Relaxed surfaces of CsN6Zr2Y2Lu (P-3m1)

Miller indices refer to the conventional cell with roughly a = 3.4 Å, c = 17.9 Å. A slab's termination, or an adsorbate's site, needn't be the most stable one. Unless it was free, the lattice is the bulk crystal's, which may come from another functional.

A (0001) slab (2 Cs, 2 Lu, 12 N, 4 Y and 4 Zr atoms), relaxed in PBEsol:
24
Lattice="3.3544 0 0 0 5.8101 0 0 0 34.2866" pbc="T T F"
Cs 0 0.119 8.483
N 1.677 4.872 10.614
N 0 1.901 10.669
Zr 0 3.849 11.516
Zr 1.677 0.984 11.609
N 1.677 2.908 12.959
N 0 5.808 13
Y 0 1.939 14.381
Y 1.677 4.839 14.359
N 1.677 0.973 15.79
N 0 3.868 15.8
Lu 1.677 2.908 17.145
Lu 0 5.807 17.141
N 0 1.932 18.496
N 1.677 4.847 18.487
Y 1.677 0.966 19.906
Y 0 3.876 19.927
N 1.677 2.907 21.287
N 0 5.807 21.328
Zr 0 1.921 22.678
Zr 1.677 4.866 22.77
N 1.677 1.004 23.618
N 0 3.843 23.673
Cs 1.677 2.786 25.804

A (01-13) slab (8 Cs, 8 Lu, 48 N, 16 Y and 16 Zr atoms), relaxed in PBEsol with the first 36 atoms held:
96
Lattice="6.7089 0 0 -1.6772 19.9148 0 0 0 26.8284" pbc="T T F"
Cs 0 0 11.581
Cs 3.354 0 11.581
Zr 0 3.88 11.846
Zr 3.354 3.88 11.846
N 0 17.295 11.779
N 3.354 17.295 11.779
N 1.677 5.576 12.097
N 5.032 5.576 12.097
Y 0 7.252 12.359
Y 3.354 7.252 12.359
N 1.677 8.956 12.606
N 5.032 8.956 12.606
Lu 0 10.593 12.887
Lu 3.354 10.593 12.887
N 1.677 12.23 13.167
N 5.032 12.23 13.167
Y 0 13.935 13.414
Y 3.354 13.935 13.414
N 1.677 15.61 13.676
N 5.032 15.61 13.676
Zr 0 17.306 13.927
Zr 3.354 17.306 13.927
N 0 3.891 13.995
N 3.354 3.891 13.995
Cs 1.677 1.271 14.193
Cs 5.032 1.271 14.193
N 1.677 18.566 14.391
N 5.032 18.566 14.391
Zr 1.677 5.151 14.458
Zr 5.032 5.151 14.458
N 0 6.847 14.71
N 3.354 6.847 14.71
Y 1.677 8.523 14.971
Y 5.032 8.523 14.971
N 0 10.228 15.218
N 3.354 10.228 15.218
Cs 0 19.843 7.203
Y 0.001 11.843 8.114
Cs 3.355 18.487 8.536
N 1.507 13.264 8.566
N 5.204 13.263 8.566
N 0.025 1.525 8.87
N 3.329 1.523 8.874
Zr 3.354 14.683 8.961
Zr 0 14.852 9.016
N 1.754 16.045 9.231
N 4.955 16.045 9.231
Zr 5.032 2.611 9.353
Zr 1.677 2.667 9.401
N 0.004 4.408 9.629
N 3.35 4.409 9.629
Y 5.033 5.937 9.783
Y 1.676 5.952 9.785
N 0 7.722 10.103
N 3.355 7.721 10.079
N 0 10.962 10.236
Lu 1.707 9.243 10.345
Lu 5.002 9.24 10.344
N 3.354 10.868 10.682
Y 1.714 12.557 10.759
Y 4.994 12.557 10.758
N 3.354 14.274 10.991
N 0 14.382 11.074
N 5.033 2.608 11.437
Zr 1.667 16.112 11.351
Zr 5.042 16.112 11.35
N 1.676 2.616 11.468
Lu 1.674 11.876 15.495
Lu 5.035 11.878 15.495
N 3.354 13.425 15.726
N -0.001 13.49 15.834
Y 1.64 15.235 16.079
Y 5.07 15.248 16.081
N 0.002 16.883 16.121
Zr 1.63 18.527 16.438
N 3.352 16.755 16.496
Zr 5.078 18.585 16.472
N 1.66 5.241 16.591
N 5.049 5.241 16.592
Zr 0.001 6.524 16.829
Zr 3.357 6.471 16.832
N 0.024 19.725 16.95
N 3.333 19.598 17.076
Cs 0.024 2.693 17.214
N 1.679 8.083 17.216
N 5.025 8.082 17.215
Y 3.354 9.797 17.545
Y 0 9.855 17.575
N 1.662 11.418 17.746
N 5.045 11.419 17.747
Lu 3.354 13.001 17.983
Lu -0.001 13.223 18.074
N 1.832 14.585 18.301
N 4.877 14.585 18.3
Cs 3.38 1.374 18.633
Y 3.354 16.048 18.669

A (01-13) slab (8 Cs, 8 Lu, 48 N, 16 Y and 16 Zr atoms), relaxed in PBEsol with the first 38 atoms held:
96
Lattice="6.7089 0 0 -1.6772 19.9148 0 0 0 26.8284" pbc="T T F"
N 0 14.339 11.591
N 3.354 14.339 11.591
Zr 1.677 16.035 11.843
Zr 5.032 16.035 11.843
N 1.677 2.62 11.91
N 5.032 2.62 11.91
Cs 0 0 12.108
Cs 3.354 0 12.108
N 0 17.295 12.306
N 3.354 17.295 12.306
Zr 0 3.88 12.374
Zr 3.354 3.88 12.374
N 1.677 5.576 12.625
N 5.032 5.576 12.625
Y 0 7.252 12.887
Y 3.354 7.252 12.887
N 1.677 8.956 13.134
N 5.032 8.956 13.134
Lu 0 10.593 13.414
Lu 3.354 10.593 13.414
N 1.677 12.23 13.695
N 5.032 12.23 13.695
Y 0 13.935 13.942
Y 3.354 13.935 13.942
N 1.677 15.61 14.203
N 5.032 15.61 14.203
N 0 3.891 14.522
N 3.354 3.891 14.522
Zr 0 17.306 14.455
Zr 3.354 17.306 14.455
Cs 1.677 1.271 14.72
Cs 5.032 1.271 14.72
N 1.677 18.566 14.918
N 5.032 18.566 14.918
Zr 1.677 5.151 14.986
Zr 5.032 5.151 14.986
N 0 6.847 15.237
N 3.354 6.847 15.237
Cs -0.001 19.862 7.664
Lu -0.001 8.472 8.217
N 1.512 9.857 8.544
N 5.195 9.856 8.543
Y 3.355 11.26 8.683
Y 0 11.545 8.747
N 1.709 13.095 9.103
N 4.995 13.093 9.103
Cs 3.353 18.489 9.075
N 0.022 1.523 9.336
N 3.331 1.511 9.352
Zr 3.355 14.624 9.493
Zr 0.001 14.729 9.515
N 1.695 15.941 9.724
N 5.013 15.941 9.724
Zr 5.03 2.605 9.836
Zr 1.677 2.666 9.873
N 0.004 4.407 10.136
N 3.351 4.394 10.11
Y 1.707 5.921 10.317
Y 5.004 5.905 10.313
N 0 7.726 10.272
N 3.354 7.645 10.67
Lu 1.724 9.264 10.735
Lu 4.984 9.261 10.735
N 3.354 10.919 10.992
N 0 10.989 11.132
Y 1.679 12.561 11.368
Y 5.03 12.56 11.368
Y 1.676 8.626 15.46
Y 5.033 8.626 15.46
N 3.354 10.197 15.697
N 0 10.267 15.836
Lu 1.63 11.922 16.093
Lu 5.079 11.925 16.093
N 0 13.541 16.159
Y 1.647 15.265 16.512
Y 5.059 15.281 16.515
N 3.355 13.46 16.556
N 0.003 16.792 16.719
N 3.35 16.779 16.692
Zr 1.678 18.52 16.956
Zr 5.034 18.581 16.992
N 1.659 5.245 17.105
N 5.05 5.245 17.105
Zr 3.353 6.457 17.314
Zr 0 6.562 17.335
N 0.024 19.675 17.476
N 3.332 19.663 17.492
N 1.645 8.091 17.725
N 5.068 8.093 17.726
Cs 0.001 2.697 17.753
Y 3.355 9.641 18.081
Y 0 9.926 18.145
N 1.842 11.329 18.285
N 4.868 11.33 18.285
Lu 3.355 12.715 18.611
Cs 3.355 1.324 19.165

A (01-13) slab (4 Cs, 4 Lu, 24 N, 8 Y and 8 Zr atoms), relaxed in PBEsol with the first 19 atoms held:
48
Lattice="3.3544 0 0 -1.6772 19.9148 0 0 0 26.5668" pbc="T T F"
Cs 0 18.644 11.319
N 1.677 16.024 11.517
Zr 1.677 2.609 11.585
N 0 4.305 11.836
Y 1.677 5.98 12.097
N 0 7.685 12.345
Lu 1.677 9.322 12.625
N 0 10.959 12.905
Y 1.677 12.663 13.153
N 0 14.339 13.414
N 1.677 2.62 13.733
Zr 1.677 16.035 13.666
Cs 0 0 13.931
N 0 17.295 14.129
Zr 0 3.88 14.197
N 1.677 5.576 14.448
Y 0 7.252 14.71
N 1.677 8.956 14.957
Lu 0 10.593 15.237
Cs 1.677 17.454 8.045
N 0 12.259 8.397
Zr 1.677 13.489 8.663
N 1.677 0.147 8.77
N 0 14.952 8.967
Zr 0 1.303 9.15
N 1.677 3.096 9.393
Y 0 4.672 9.514
N 1.677 6.395 9.852
Lu 0 7.994 10.078
N 1.677 9.568 10.411
Y 0 11.258 10.37
N 1.677 13.094 10.795
Zr 0 14.824 11.021
N 0 1.336 11.233
N 1.677 12.224 15.615
Y 0 13.963 15.742
Zr 0 17.42 16.202
N 1.677 15.55 16.262
N 0 3.978 16.382
Zr 1.677 5.228 16.563
N 1.677 18.564 16.584
N 0 6.87 16.994
Cs 1.677 1.229 17.175
Y 1.677 8.522 17.292
N 0 10.257 17.549
Lu 1.677 11.78 17.77
N 0 13.548 18.165
Y 1.677 14.971 18.394

A (01-12) slab (4 Cs, 4 Lu, 24 N, 8 Y and 8 Zr atoms), relaxed in PBEsol with the first 22 atoms held:
48
Lattice="3.3544 0 0 0 18.8256 0 0 0 29.8614" pbc="T T F"
Y 1.677 7.97 12.563
Zr 0 16.813 12.748
N 0 9.624 13.044
N 1.677 17.997 13.382
Cs 0 1.793 13.549
Lu 1.677 11.206 13.549
N 1.677 4.415 13.716
N 0 12.788 14.054
Zr 0 5.599 14.35
Y 1.677 14.442 14.535
N 1.677 7.244 14.835
N 0 16.065 15.027
Y 0 8.867 15.326
Zr 1.677 17.71 15.511
N 1.677 10.52 15.808
N 0 0.068 16.145
Cs 1.677 2.69 16.312
Lu 0 12.103 16.312
N 0 5.312 16.48
N 1.677 13.685 16.817
Zr 1.677 6.495 17.114
Y 0 15.338 17.298
N 1.677 2.967 8.365
Zr 0 3.974 8.92
N 1.677 5.658 9.502
Cs 1.677 0.937 9.919
Y 0 7.126 9.852
N 1.677 8.843 10.418
Lu 0 10.296 10.872
N 0 3.521 10.986
N 1.677 11.961 11.393
Zr 1.677 4.71 11.575
Y 0 13.509 11.779
N 0 6.392 12.107
N 1.677 15.275 12.287
N 0 8.033 17.575
N 1.677 16.917 17.754
Y 1.677 9.799 18.083
Zr 0 18.599 18.287
N 0 11.347 18.469
N 1.677 0.962 18.876
Lu 1.677 13.012 18.989
N 0 14.466 19.443
Cs 0 3.546 19.943
Y 1.677 16.182 20.009
N 0 17.651 20.359
Zr 1.677 0.509 20.942
N 0 1.516 21.497
